Relaxed structures: SnMoO4

In SnMoO4, every O atom was replaced by S or Se. Each began in the structure of SnMoO4, and the atoms and the lattice relaxed within its symmetry.

SnMoO4 (I41md), spin-polarized, relaxed in r2SCAN (VASP):
{"group": "I4_1md", "cell": {"a": 6.648, "c": 6.423}, "sites": [["Mo", "4a", 0, 0, 0.2512], ["O", "8b", 0, 0.193, 0.0021], ["O", "8b", 0, 0.1977, 0.4963], ["Sn", "4a", 0, 0, 0.751]]}

SnMoS4 (I41md), unstable to distortion according to a learned potential, relaxed in PBEsol (VASP):
{"group": "I4_1md", "cell": {"a": 8.2, "c": 7.54}, "sites": [["Mo", "4a", 0, 0, 0.2512], ["S", "8b", 0, 0.187, 0.0207], ["S", "8b", 0, 0.1961, 0.4791], ["Sn", "4a", 0, 0, 0.748]]}

SnMoSe4 (I41md), unstable to distortion according to a learned potential, relaxed in PBEsol (VASP):
{"group": "I4_1md", "cell": {"a": 8.675, "c": 7.916}, "sites": [["Mo", "4a", 0, 0, 0.2523], ["Se", "8b", 0, 0.1869, 0.0222], ["Se", "8b", 0, 0.1961, 0.477], ["Sn", "4a", 0, 0, 0.7483]]}
